Relaxed point defects in Sr4Zr2TiO8Se2 (Pc)

Each is one defect in a periodic cell, named by the atoms that it adds and removes. Nearby atoms may have rearranged, and its site needn't be the most stable one. Unless it was free, the lattice is the bulk crystal's, which may come from another functional.

One O vacancy (O63Se16Sr32Ti8Zr16, charge +2), loosely relaxed in r2SCAN:
135
Lattice="-2.0763 0 11.5705 -1.0381 -11.7162 5.7852 16.2708 0 -0.0614" pbc="T T T"
O 3.818 -0.241 0.901
Sr 14.105 -1.497 1.176
O 11.883 -2.677 1.842
Sr 1.564 -1.43 1.898
Sr 5.687 -1.451 2.502
Se 6.322 -4.384 2.622
O 15.66 -0.022 2.693
O -0.462 -3.113 2.919
Se 8.935 -1.427 3.084
Sr 9.525 -4.365 3.188
O 3.364 -2.668 3.299
Zr 11.62 -1.483 3.586
O 13.634 -7.471 3.845
O 3.301 -5.586 3.806
O 13.672 -1.654 3.815
Sr 13.593 -4.369 3.991
Ti -0.807 -7.322 4.495
O 1.086 -1.409 4.501
Ti 15.453 -1.434 4.466
O 1.112 -7.202 4.601
O 11.333 -9.039 4.718
Sr 1.079 -4.425 4.718
O 11.37 -3.193 4.746
Zr 3.129 -7.318 5.011
Zr 3.085 -1.478 5.035
O 11.37 -6.125 5.24
O 11.533 -0.235 5.262
Sr 5.152 -10.251 5.39
Sr 5.177 -4.411 5.406
Se 5.829 -7.346 5.45
O 15.169 -5.821 5.492
Se 5.784 -1.482 5.509
O 15.183 -0.008 5.58
O -0.952 -8.614 5.828
O -0.969 -2.819 5.861
Se 8.411 -10.288 5.97
Sr 9.038 -7.362 6.038
Se 8.41 -4.449 5.984
Sr 9.002 -1.518 6.077
O 2.83 -9.024 6.205
O 2.835 -3.186 6.208
Zr 11.1 -10.245 6.466
Zr 11.102 -4.41 6.473
O 13.15 -10.08 6.687
O 2.88 -6.14 6.723
O 13.154 -4.306 6.685
O 2.667 -0.266 6.697
Sr 13.087 -7.335 6.765
Sr 13.055 -1.523 6.939
O 0.594 -4.554 7.332
Ti -1.284 -4.287 7.251
Ti 14.918 -10.242 7.401
O 0.559 -10.379 7.464
Sr 0.643 -7.272 7.481
O 10.934 -8.524 7.638
O 10.844 -2.694 7.626
Sr 0.575 -1.469 7.692
Zr 2.574 -10.242 7.941
Zr 2.567 -4.418 7.923
O 10.911 -11.487 8.132
Sr 4.72 -7.315 8.248
O 11.04 -5.648 8.179
Sr 4.629 -1.475 8.271
Se 5.267 -10.235 8.384
O 14.729 -6.007 8.421
Se 5.257 -4.39 8.419
O 14.717 -0.077 8.495
O -1.45 -3.148 8.658
O -1.514 -8.942 8.757
Se 7.943 -7.276 8.818
Se 7.906 -1.408 8.856
Sr 8.466 -10.213 8.971
Sr 8.501 -4.352 8.982
O 2.2 -8.54 9.077
O 2.306 -2.714 9.098
Zr 10.594 -1.44 9.35
Zr 10.639 -7.346 9.372
O 2.289 -11.456 9.61
O 2.049 -5.647 9.571
O 12.645 -1.654 9.562
Sr 12.518 -10.29 9.759
Sr 12.554 -4.252 9.825
O 12.68 -7.646 9.932
Ti 14.475 -7.057 9.92
Ti 14.398 -1.43 10.289
O 0.04 -1.492 10.374
Sr 0.128 -10.28 10.48
O 10.288 -9.083 10.471
O 10.328 -3.162 10.513
Sr 0.04 -4.239 10.576
O -0.138 -7.603 10.717
Zr 1.985 -7.343 10.818
Zr 2.053 -1.444 10.822
O 10.335 -6.117 11.03
O 10.426 -0.236 11.029
Sr 4.187 -10.253 11.187
Se 4.714 -7.315 11.219
O 14.197 -5.769 11.206
Sr 4.127 -4.39 11.199
Se 4.75 -1.447 11.264
O -2.06 -2.773 11.622
Se 7.426 -10.307 11.77
Sr 7.971 -7.354 11.813
Se 7.351 -4.424 11.752
Sr 7.975 -1.496 11.864
O 1.946 -9.095 11.961
O 1.867 -3.169 11.988
Zr 10.13 -10.216 12.232
Zr 10.041 -4.373 12.234
O 12.273 -9.894 12.356
O 1.754 -6.131 12.496
O 12.089 -4.304 12.476
Sr 11.972 -7.218 12.699
O -0.548 -10.017 12.988
Ti -2.366 -4.383 13.176
O -0.441 -4.449 13.191
Ti -2.384 -10.311 13.311
O 9.843 -8.516 13.378
Sr -0.435 -7.208 13.448
Zr 1.488 -10.217 13.658
Zr 1.555 -4.374 13.708
O 10.008 -11.459 13.912
O 9.869 -5.609 13.92
Sr 3.634 -7.321 14.016
Se 4.185 -10.268 14.186
O 13.666 -5.917 14.158
O -2.531 -8.968 14.566
Se 6.836 -7.285 14.596
Sr 7.417 -10.202 14.747
O 1.285 -8.523 14.851
Zr 9.52 -7.325 15.113
O 1.078 -11.456 15.309
Sr 11.497 -10.183 15.683
Sr -1.033 -10.262 16.435
O 13.096 -11.686 17.141

One Se vacancy (O64Se15Sr32Ti8Zr16, charge +2), loosely relaxed in r2SCAN:
135
Lattice="-2.0763 0 11.5705 -1.0381 -11.7162 5.7852 16.2708 0 -0.0614" pbc="T T T"
O 3.878 -0.256 0.917
Sr 14.114 -1.469 1.177
O 11.827 -2.663 1.808
Sr 1.558 -1.38 1.893
Sr 5.722 -1.42 2.497
Se 6.348 -4.35 2.592
O -0.324 -3.073 2.903
Se 8.933 -1.402 3.07
Sr 9.524 -4.349 3.158
O 3.348 -2.71 3.266
Zr 11.607 -7.331 3.592
Zr 11.625 -1.481 3.575
O 3.375 -5.644 3.74
O 13.649 -7.478 3.836
O 13.682 -1.718 3.794
Sr 13.593 -4.396 4.049
Ti 15.442 -7.328 4.463
O 1.099 -7.19 4.522
Ti -0.811 -1.512 4.541
O 1.108 -1.323 4.523
O 11.327 -9.047 4.723
O 11.343 -3.206 4.696
Sr 1.048 -4.471 4.785
Zr 3.085 -7.338 5.008
Zr 3.087 -1.492 5.017
O 11.415 -6.113 5.253
O 11.446 -0.26 5.262
Sr 5.193 -10.279 5.387
Sr 5.193 -4.418 5.368
Se 5.791 -7.353 5.51
Se 5.793 -1.485 5.492
O 15.189 -5.866 5.58
O 15.158 -0.047 5.573
O -0.924 -8.665 5.796
O -0.872 -2.852 5.81
Se 8.405 -4.423 5.942
Se 8.401 -10.322 5.955
Sr 8.957 -7.366 6.055
Sr 8.993 -1.472 6.068
O 2.834 -9.049 6.168
O 2.83 -3.21 6.187
Zr 11.089 -10.251 6.476
Zr 11.089 -4.37 6.454
O 13.134 -10.016 6.721
O 2.809 -6.12 6.664
O 13.142 -4.194 6.666
O 2.822 -0.249 6.666
Sr 13.034 -7.337 6.928
Sr 13.08 -1.497 6.965
O 0.592 -10.364 7.436
Ti 14.927 -10.216 7.371
Ti 14.917 -4.403 7.354
O 10.763 -8.52 7.603
Sr 0.487 -7.275 7.584
O 0.591 -4.61 7.56
O 10.828 -2.664 7.611
Sr 0.522 -1.413 7.684
Zr 2.576 -10.25 7.907
Zr 2.594 -4.396 7.915
O 10.917 -5.608 8.142
O 10.959 -11.466 8.165
Sr 4.585 -7.246 8.234
Sr 4.665 -1.421 8.278
Se 5.286 -10.164 8.411
O 14.562 -5.862 8.435
Se 5.314 -4.342 8.376
O 14.639 -11.684 8.464
O -1.405 -8.881 8.708
O -1.466 -3.053 8.679
Se 7.881 -1.402 8.848
Se 7.824 -7.262 8.898
Sr 8.474 -4.342 8.947
Sr 8.481 -10.192 8.963
O 2.421 -8.526 9.122
O 2.308 -2.718 9.092
Zr 10.562 -7.325 9.333
Zr 10.57 -1.464 9.363
O 2.303 -11.472 9.579
O 12.598 -7.568 9.56
O 2.665 -5.753 9.584
O 12.618 -1.646 9.598
Sr 12.557 -10.238 9.845
Sr 12.521 -4.353 9.821
Ti 14.347 -7.307 10.221
O 0.042 -7.013 10.289
Ti 14.4 -1.445 10.258
O 0.061 -1.324 10.313
O 10.274 -9.022 10.524
Sr -0.079 -4.325 10.529
O 10.283 -3.194 10.495
Sr -0.018 -10.388 10.559
Zr 1.893 -7.301 10.749
Zr 2.049 -1.464 10.811
O 10.434 -6.104 11.039
O 10.419 -0.244 11.049
Sr 4.066 -10.332 11.144
Sr 4.114 -4.388 11.179
O 14.029 -5.854 11.31
Se 4.756 -1.498 11.268
O -1.948 -8.634 11.562
O -1.948 -2.8 11.587
Se 7.332 -10.22 11.743
Se 7.322 -4.509 11.724
Sr 7.93 -1.539 11.844
O 1.918 -9.003 11.93
Sr 8.25 -7.346 11.89
O 1.788 -3.195 11.932
Zr 10.074 -4.365 12.249
Zr 10.076 -10.259 12.251
O 2.117 -6.105 12.402
O 12.12 -10.067 12.452
O 12.102 -4.164 12.519
Sr 12.044 -7.343 12.739
Ti 13.891 -10.247 13.143
O -0.419 -4.662 13.118
O -0.447 -10.346 13.17
Ti -2.358 -4.392 13.191
O 9.846 -8.555 13.434
Sr -0.582 -7.298 13.496
Zr 1.533 -10.242 13.695
Zr 1.545 -4.391 13.672
O 9.873 -11.467 13.931
O 9.856 -5.634 13.9
Se 4.253 -10.182 14.129
Sr 3.577 -7.274 14.132
O 13.613 -11.701 14.247
O 13.602 -5.857 14.229
O -2.499 -8.901 14.47
Se 6.823 -7.279 14.564
Sr 7.451 -10.204 14.743
O 1.281 -8.523 14.825
O 1.276 -11.461 15.343
Sr 11.492 -10.219 15.637
Sr -1.051 -10.303 16.356
O 13.073 -11.708 17.144

One Sr vacancy (O64Se16Sr31Ti8Zr16, charge -2), relaxed in r2SCAN:
135
Lattice="-2.0763 0 11.5705 -1.0381 -11.7162 5.7852 16.2708 0 -0.0614" pbc="T T T"
O 3.863 -0.269 0.903
Sr 14.155 -1.471 1.129
O 11.843 -2.645 1.788
Sr 1.581 -1.386 1.874
Sr 5.643 -1.427 2.477
Se 6.312 -4.353 2.63
O 15.695 -0.037 2.632
O -0.353 -3.037 2.882
Se 8.923 -1.421 3.052
Sr 9.547 -4.348 3.16
O 3.334 -2.678 3.264
Zr 11.663 -7.33 3.579
Zr 11.632 -1.47 3.555
O 13.662 -1.655 3.726
O 13.688 -7.512 3.771
O 3.298 -5.611 3.775
Sr 13.635 -4.361 4.061
Ti 15.461 -1.449 4.415
O 1.082 -7.191 4.503
O 1.1 -1.292 4.539
Ti -0.807 -7.351 4.619
O 11.369 -9.07 4.691
O 11.363 -3.205 4.692
Sr 1.027 -4.477 4.817
Zr 3.09 -1.475 5.017
Zr 3.046 -7.334 5.056
O 11.468 -6.132 5.276
O 11.443 -0.273 5.261
Sr 5.16 -10.275 5.363
Sr 5.086 -4.444 5.411
Se 5.809 -7.362 5.462
Se 5.797 -1.488 5.477
O 15.089 -5.866 5.595
O -0.965 -2.789 5.724
O -1.028 -8.759 5.761
Se 8.416 -10.288 5.931
Se 8.417 -4.442 5.939
Sr 9.021 -1.504 6.049
O 2.891 -9.082 6.144
Sr 9.03 -7.357 6.062
O 2.835 -3.169 6.17
Zr 11.122 -10.233 6.461
Zr 11.124 -4.391 6.463
O 2.984 -6.005 6.619
O 13.138 -10.101 6.729
O 13.146 -4.189 6.707
O 2.819 -0.262 6.689
Sr 13.116 -1.515 6.935
Sr 13.217 -7.358 7.009
O 0.579 -10.461 7.407
O 0.573 -4.347 7.413
Ti -1.311 -10.212 7.457
Ti -1.329 -4.434 7.457
O 10.839 -8.503 7.583
O 10.821 -2.65 7.576
Sr 0.545 -1.487 7.636
Zr 2.541 -10.195 7.906
Zr 2.535 -4.442 7.922
O 10.877 -11.437 8.156
O 10.901 -5.577 8.166
Sr 4.678 -7.303 8.275
Sr 4.618 -1.459 8.26
Se 5.303 -10.24 8.351
Se 5.291 -4.363 8.407
O 14.631 -0.023 8.417
O 14.567 -5.759 8.588
O -1.463 -3.008 8.659
O -1.517 -9.002 8.798
Se 7.898 -7.278 8.84
Se 7.886 -1.412 8.832
Sr 8.499 -10.217 8.943
Sr 8.493 -4.352 8.944
O 2.356 -2.657 9.052
O 2.496 -8.606 9.188
Zr 10.59 -1.473 9.344
Zr 10.604 -7.327 9.352
O 2.299 -11.467 9.56
O 12.621 -7.525 9.573
O 2.307 -5.552 9.639
O 12.608 -1.674 9.572
Sr 12.576 -10.216 9.826
Sr 12.576 -4.37 9.848
Ti -1.838 -1.5 10.265
O 0.076 -1.321 10.281
Ti -1.853 -7.328 10.355
O 10.306 -9.062 10.477
O 0.021 -7.156 10.55
Sr 0.006 -4.48 10.546
O 10.295 -3.205 10.474
Sr 0.009 -10.313 10.581
Zr 2.033 -7.323 10.75
Zr 2.057 -1.472 10.798
O 10.393 -0.27 11.045
Sr 4.073 -10.24 11.111
O 10.42 -6.123 11.057
Sr 4.113 -4.426 11.183
O 14.093 -11.704 11.297
Se 4.795 -7.336 11.281
Se 4.772 -1.494 11.273
O 14.115 -0.049 11.298
O 14.016 -5.891 11.395
O -1.948 -2.844 11.534
O -2.02 -8.667 11.623
Se 7.371 -10.298 11.727
Se 7.378 -4.442 11.734
Sr 7.984 -7.363 11.843
Sr 7.982 -1.499 11.839
O 1.796 -3.192 11.942
O 1.795 -9.038 11.967
Zr 10.076 -10.243 12.244
Zr 10.08 -4.378 12.247
O 12.093 -10.063 12.487
O 1.863 -6.12 12.495
O 12.101 -4.148 12.491
Sr 12.085 -7.354 12.757
O -0.448 -4.589 13.14
O -0.455 -10.409 13.18
Ti -2.366 -10.253 13.2
Ti -2.358 -4.39 13.195
O 9.789 -8.511 13.373
Sr -0.472 -7.262 13.436
Zr 1.532 -10.241 13.697
Zr 1.532 -4.408 13.689
O 9.856 -11.446 13.939
O 9.881 -5.581 13.948
Sr 3.593 -7.3 14.038
Se 4.248 -10.234 14.137
O 13.594 -5.815 14.256
O -2.476 -8.952 14.492
Se 6.871 -7.275 14.635
Sr 7.48 -10.21 14.725
O 1.274 -8.525 14.848
O 1.273 -11.439 15.381
Sr 11.564 -10.229 15.635
Sr -1.037 -10.321 16.365

One Zr vacancy (O64Se16Sr32Ti8Zr15, charge -4), relaxed in r2SCAN:
135
Lattice="-2.0763 0 11.5705 -1.0381 -11.7162 5.7852 16.2708 0 -0.0614" pbc="T T T"
O 3.866 -0.292 0.921
Sr 14.08 -1.459 1.15
O 11.819 -2.559 1.794
Sr 1.538 -1.404 1.867
Sr 5.692 -1.431 2.479
Se 6.327 -4.355 2.579
O 15.691 -0.039 2.613
O -0.309 -3.046 2.961
Se 8.938 -1.305 3.046
Sr 9.529 -4.333 3.146
O 3.377 -2.642 3.253
Zr 11.623 -7.327 3.586
Zr 11.632 -1.45 3.564
O 13.696 -7.527 3.76
O 3.354 -5.577 3.807
O 13.682 -1.747 3.793
Sr 13.603 -4.37 4.035
Ti 15.447 -1.439 4.438
Ti 15.426 -7.327 4.491
O 1.1 -7.144 4.504
O 1.123 -1.233 4.53
O 11.321 -3.214 4.592
O 11.376 -9.103 4.661
Sr 1.016 -4.458 4.782
Zr 3.068 -7.333 5.02
Zr 3.083 -1.459 5.015
O 11.472 -6.138 5.281
O 11.459 -0.329 5.323
Sr 5.178 -10.279 5.373
Sr 5.163 -4.425 5.361
Se 5.776 -7.353 5.454
Se 5.806 -1.505 5.474
O 15.179 -5.848 5.564
O -0.872 -8.675 5.811
O -0.842 -2.745 5.812
Se 8.39 -10.319 5.905
Se 8.4 -4.427 5.928
Sr 9.019 -1.491 6.048
O 2.829 -9.073 6.129
O 2.812 -3.197 6.134
Sr 9.099 -7.357 6.209
Zr 11.108 -10.264 6.426
Zr 11.119 -4.329 6.423
O 13.171 -10.106 6.645
O 13.191 -4.073 6.587
O 2.797 -6.131 6.69
O 2.886 -0.286 6.716
Sr 13.1 -1.459 6.95
Sr 12.718 -7.261 7.249
O 0.581 -10.443 7.403
Ti 14.916 -10.244 7.352
O 0.57 -4.554 7.444
Ti 14.903 -4.34 7.364
O 10.776 -8.691 7.514
O 10.83 -2.581 7.512
Sr 0.424 -7.234 7.673
Sr 0.521 -1.412 7.657
Zr 2.555 -10.238 7.91
Zr 2.557 -4.388 7.915
O 10.976 -5.471 8.004
O 11.004 -11.46 8.177
Sr 4.651 -7.287 8.268
Se 5.258 -4.342 8.346
Sr 4.669 -1.427 8.27
Se 5.253 -10.223 8.362
O 14.677 -0.021 8.419
O 14.574 -5.771 8.465
O -1.429 -8.954 8.728
O -1.387 -2.985 8.679
Se 7.624 -7.281 8.768
Se 7.888 -1.518 8.822
Sr 8.708 -9.992 8.937
O 2.275 -8.51 9.024
Sr 8.691 -4.554 8.966
O 2.324 -2.644 9.03
Zr 10.6 -1.531 9.347
O 2.326 -11.422 9.604
O 2.336 -5.561 9.608
O 12.639 -1.662 9.564
O 12.743 -7.474 9.728
Sr 12.372 -9.978 9.804
Sr 12.299 -4.831 9.934
Ti 14.401 -1.514 10.229
O 0.086 -7.103 10.252
O 0.081 -1.319 10.319
Ti -1.85 -7.339 10.402
Sr -0.031 -10.32 10.544
O 10.331 -3.243 10.49
Sr -0.052 -4.445 10.557
O 10.234 -9.168 10.666
Zr 2.041 -7.325 10.798
Zr 2.044 -1.472 10.8
O 10.362 -0.365 11.047
Sr 4.15 -10.281 11.164
Sr 4.154 -4.431 11.151
O 14.084 -11.676 11.275
Se 4.734 -7.362 11.271
O 10.472 -5.996 11.284
Se 4.764 -1.502 11.266
O 14.127 -0.013 11.285
O 14.158 -5.849 11.457
Sr 8.343 -7.386 11.643
O -1.923 -2.797 11.616
Se 7.349 -10.296 11.727
O -1.875 -8.676 11.69
Se 7.37 -4.476 11.72
Sr 7.992 -1.519 11.821
O 1.782 -9.066 11.92
O 1.813 -3.217 11.919
Zr 10.054 -10.275 12.258
Zr 10.047 -4.375 12.309
O 12.123 -10.082 12.541
O 1.767 -6.146 12.499
Sr 11.982 -7.405 12.623
O 12.102 -4.069 12.621
O -0.422 -10.497 13.178
Ti -2.354 -10.245 13.194
O -0.433 -4.517 13.232
Ti 13.886 -4.365 13.161
O 9.829 -8.538 13.437
Sr -0.552 -7.215 13.494
Zr 1.527 -10.246 13.688
Zr 1.528 -4.382 13.689
O 9.851 -11.469 14.032
Sr 3.613 -7.288 14.047
O 9.84 -5.531 14.049
Se 4.247 -10.211 14.159
O 13.594 -5.832 14.25
O -2.419 -8.958 14.513
Se 6.895 -7.291 14.601
Sr 7.503 -10.247 14.724
O 1.261 -8.515 14.809
O 1.287 -11.435 15.389
Sr 11.521 -10.218 15.583
Sr -1.069 -10.341 16.347

One Zr vacancy (O64Se16Sr32Ti8Zr15, charge -3, atomic moments summing to 0.6 μB), relaxed in r2SCAN:
135
Lattice="-2.0763 0 11.5705 -1.0381 -11.7162 5.7852 16.2708 0 -0.0614" pbc="T T T"
O 3.875 -0.285 0.918
Sr 14.089 -1.464 1.153
O 11.818 -2.562 1.798
Sr 1.54 -1.407 1.868
Sr 5.699 -1.419 2.475
Se 6.335 -4.351 2.581
O 15.693 -0.038 2.615
O -0.308 -3.044 2.959
Se 8.931 -1.315 3.051
Sr 9.525 -4.336 3.158
O 3.382 -2.644 3.255
Zr 11.635 -7.329 3.589
Zr 11.638 -1.458 3.57
O 13.697 -7.523 3.761
O 3.363 -5.582 3.799
O 13.68 -1.749 3.796
Sr 13.609 -4.372 4.039
Ti 15.45 -1.438 4.44
Ti 15.429 -7.327 4.493
O 1.101 -7.151 4.499
O 1.127 -1.233 4.532
O 11.301 -3.216 4.604
O 11.367 -9.099 4.666
Sr 1.019 -4.457 4.783
Zr 3.065 -7.33 5.006
Zr 3.086 -1.458 5.013
O 11.463 -6.146 5.286
O 11.458 -0.331 5.326
Sr 5.174 -10.28 5.375
Sr 5.151 -4.42 5.358
Se 5.789 -7.35 5.475
Se 5.82 -1.501 5.477
O 15.186 -5.849 5.568
O -0.874 -8.677 5.809
O -0.845 -2.748 5.811
Se 8.384 -10.322 5.898
Se 8.382 -4.455 5.96
Sr 9.029 -1.496 6.047
O 2.843 -9.062 6.137
O 2.822 -3.195 6.136
Sr 9.125 -7.376 6.178
Zr 11.113 -10.269 6.428
Zr 11.125 -4.337 6.435
O 13.167 -10.107 6.648
O 13.187 -4.083 6.59
O 2.784 -6.12 6.674
O 2.894 -0.28 6.711
Sr 13.112 -1.464 6.95
Sr 12.722 -7.273 7.25
O 0.585 -10.437 7.406
Ti 14.918 -10.245 7.351
Ti 14.903 -4.34 7.369
O 10.761 -8.694 7.518
O 0.569 -4.543 7.454
O 10.834 -2.589 7.523
Sr 0.418 -7.235 7.673
Sr 0.522 -1.408 7.657
Zr 2.551 -10.242 7.906
Zr 2.553 -4.379 7.911
O 10.949 -5.483 8.011
O 10.984 -11.457 8.184
Sr 4.531 -7.282 8.245
Se 5.274 -4.361 8.343
Sr 4.669 -1.433 8.273
Se 5.273 -10.192 8.366
O 14.683 -0.014 8.42
O 14.575 -5.772 8.468
O -1.43 -8.951 8.723
O -1.397 -2.981 8.677
Se 7.526 -7.289 8.754
Se 7.885 -1.522 8.82
Sr 8.729 -10.021 8.924
O 2.272 -8.513 9.025
Sr 8.697 -4.541 8.987
O 2.33 -2.644 9.03
Zr 10.607 -1.525 9.349
O 2.342 -11.429 9.597
O 2.357 -5.579 9.59
O 12.639 -1.625 9.565
O 12.739 -7.472 9.727
Sr 12.373 -9.971 9.805
Sr 12.297 -4.844 9.933
Ti 14.406 -1.506 10.232
O 0.088 -7.101 10.258
O 0.085 -1.319 10.319
Ti -1.852 -7.339 10.4
Sr -0.031 -10.318 10.543
O 10.324 -3.242 10.491
Sr -0.059 -4.439 10.556
O 10.211 -9.162 10.659
Zr 2.033 -7.325 10.8
Zr 2.049 -1.471 10.8
Sr 4.15 -4.424 11.144
O 10.355 -0.367 11.054
Sr 4.139 -10.284 11.161
O 14.087 -11.679 11.278
Se 4.762 -7.366 11.254
O 10.465 -5.999 11.28
Se 4.772 -1.499 11.265
O 14.136 -0.007 11.292
O 14.157 -5.853 11.458
O -1.927 -2.792 11.614
Se 7.342 -10.283 11.701
O -1.878 -8.679 11.684
Sr 8.37 -7.384 11.667
Se 7.367 -4.485 11.722
Sr 7.991 -1.521 11.825
O 1.798 -9.064 11.92
O 1.816 -3.217 11.917
Zr 10.067 -10.275 12.256
Zr 10.056 -4.374 12.315
O 12.122 -10.082 12.537
O 1.785 -6.142 12.494
Sr 11.997 -7.397 12.633
O 12.102 -4.074 12.621
O -0.418 -10.487 13.177
Ti -2.349 -10.242 13.192
O -0.43 -4.517 13.227
Ti 13.89 -4.365 13.163
O 9.832 -8.534 13.435
Sr -0.549 -7.217 13.489
Zr 1.531 -10.247 13.688
Zr 1.531 -4.378 13.685
O 9.815 -11.461 14.026
Sr 3.62 -7.284 14.05
O 9.835 -5.533 14.05
Se 4.257 -10.208 14.158
O 13.597 -5.83 14.253
O -2.423 -8.953 14.506
Se 6.891 -7.294 14.596
Sr 7.502 -10.25 14.714
O 1.272 -8.515 14.81
O 1.293 -11.436 15.386
Sr 11.525 -10.224 15.584
Sr -1.065 -10.335 16.344

One Ti vacancy (O64Se16Sr32Ti7Zr16, charge -4), relaxed in r2SCAN:
135
Lattice="-2.0763 0 11.5705 -1.0381 -11.7162 5.7852 16.2708 0 -0.0614" pbc="T T T"
O 3.947 -0.306 0.939
Sr 14.143 -1.55 1.12
O 11.78 -2.618 1.794
Sr 1.549 -1.527 1.849
Sr 5.695 -1.42 2.513
O 15.671 -0.122 2.548
Se 6.356 -4.349 2.593
O -0.405 -2.993 2.958
Sr 9.543 -4.335 3.15
Se 8.902 -1.389 3.052
O 3.432 -2.636 3.276
Zr 11.63 -1.443 3.562
O 13.669 -7.538 3.793
O 13.622 -1.7 3.812
O 3.421 -5.566 3.852
Sr 13.635 -4.345 3.992
Ti -0.781 -1.503 4.425
Ti -0.806 -7.299 4.528
O 1.112 -7.123 4.464
O 1.146 -1.29 4.507
O 11.319 -9.065 4.683
Sr 1.045 -4.443 4.706
O 11.292 -3.202 4.666
Zr 3.055 -7.326 5.001
Zr 3.092 -1.439 5.017
O 11.464 -6.132 5.292
O 11.351 -0.289 5.282
Sr 5.168 -10.301 5.405
Sr 5.164 -4.416 5.38
Se 5.802 -7.364 5.494
O 15.148 -5.81 5.519
Se 5.828 -1.489 5.515
O 15.169 -0.031 5.463
O -0.884 -8.597 5.839
O -0.87 -2.797 5.767
Se 8.406 -10.283 5.95
Se 8.411 -4.446 5.936
O 2.859 -9.074 6.139
Sr 9.071 -7.357 6.065
O 2.858 -3.2 6.138
Sr 9.034 -1.498 6.056
Zr 11.141 -4.369 6.436
Zr 11.137 -10.25 6.452
O 13.144 -10.072 6.624
O 13.141 -4.058 6.624
O 2.834 -6.136 6.696
O 2.879 -0.293 6.738
Sr 13.116 -1.407 6.903
Sr 13.166 -7.399 7.154
O 0.62 -10.535 7.337
Ti -1.309 -10.366 7.32
Ti 14.95 -4.283 7.28
O 0.601 -4.512 7.389
O 10.831 -8.519 7.587
O 10.788 -2.647 7.574
Sr 0.506 -1.394 7.637
Zr 2.553 -10.271 7.9
Sr 0.344 -7.249 7.886
Zr 2.553 -4.391 7.889
O 10.912 -5.568 8.146
O 10.903 -11.42 8.172
Sr 4.595 -7.295 8.266
O 14.616 -5.696 8.347
Sr 4.638 -1.445 8.29
Se 5.29 -10.198 8.391
Se 5.284 -4.372 8.381
O 14.639 -0.12 8.452
O -1.413 -9.088 8.589
O -1.399 -2.978 8.662
Se 7.84 -7.28 8.821
Se 7.869 -1.439 8.84
Sr 8.538 -4.369 8.944
Sr 8.534 -10.198 8.961
O 2.27 -8.549 9.044
O 2.349 -2.654 9.038
Zr 10.593 -1.494 9.346
Zr 10.602 -7.32 9.358
O 2.382 -11.435 9.606
O 2.31 -5.606 9.57
O 12.597 -1.669 9.56
O 12.484 -7.496 9.691
Sr 12.718 -10.018 9.899
Sr 12.641 -4.503 9.856
Ti 14.43 -1.412 10.143
O 0.097 -1.247 10.341
O 10.279 -9.07 10.521
O 0.145 -7.206 10.517
O 10.316 -3.223 10.49
Sr -0.113 -10.085 10.595
Sr -0.148 -4.618 10.571
Zr 2.039 -7.337 10.82
Zr 2.048 -1.496 10.811
O 10.358 -6.096 11.077
O 10.351 -0.296 11.061
Sr 4.123 -10.273 11.176
Sr 4.085 -4.445 11.157
Se 4.816 -7.357 11.277
Se 4.782 -1.533 11.29
O -1.961 -2.71 11.545
O 14.048 -5.56 11.623
Se 7.337 -10.29 11.735
Se 7.343 -4.434 11.712
Sr 7.998 -7.354 11.843
Sr 7.972 -1.495 11.841
O -2.024 -8.94 11.874
O 1.766 -3.234 11.927
O 1.831 -9.093 11.982
Zr 10.049 -10.24 12.252
Zr 10.044 -4.375 12.264
Sr 12.256 -7.358 12.431
O 1.845 -6.121 12.539
O 12.035 -10.206 12.605
O 12.013 -4.102 12.644
Ti 13.875 -4.484 13.114
Ti -2.343 -10.188 13.21
Sr -0.535 -7.273 13.189
O -0.422 -10.525 13.352
O 9.771 -8.512 13.381
O -0.437 -4.475 13.379
Zr 1.552 -10.265 13.727
Zr 1.554 -4.391 13.719
O 9.782 -11.448 13.968
O 9.79 -5.551 13.978
Sr 3.615 -7.292 14.063
Se 4.276 -10.223 14.191
O 13.54 -5.874 14.281
O -2.497 -8.995 14.603
Se 6.854 -7.275 14.636
Sr 7.486 -10.221 14.741
O 1.279 -8.513 14.818
Zr 9.6 -7.322 15.137
O 1.363 -11.454 15.431
Sr 11.549 -10.193 15.531
Sr -1.017 -10.315 16.3
O 13.053 -11.642 17.018
